Relaxed crystal structures

TiRuP2 (P-6m2), relaxed in r2SCAN:
{"group": "P-6m2", "cell": {"a": 3.349, "c": 6.035}, "sites": [["Ti", "1a", 0, 0, 0], ["Ru", "1b", 0, 0, 0.5], ["P", "2h", "1/3", "2/3", 0.2664]]}
